Relaxed crystal structures

GeSi7C8 (P3m1), relaxed in r2SCAN:
{"group": "P3m1", "cell": {"a": 6.186, "c": 5.081}, "sites": [["Ge", "1a", 0, 0, 0], ["Si", "3d", 0.4997, 0.5003, -0.0024], ["C", "1a", 0, 0, 0.3887], ["C", "3d", 0.5002, 0.4998, 0.3722], ["Si", "1c", "2/3", "1/3", 0.4973], ["Si", "3d", 0.1679, 0.8321, 0.4989], ["C", "1c", "2/3", "1/3", 0.873], ["C", "3d", 0.1715, 0.8285, 0.871]]}
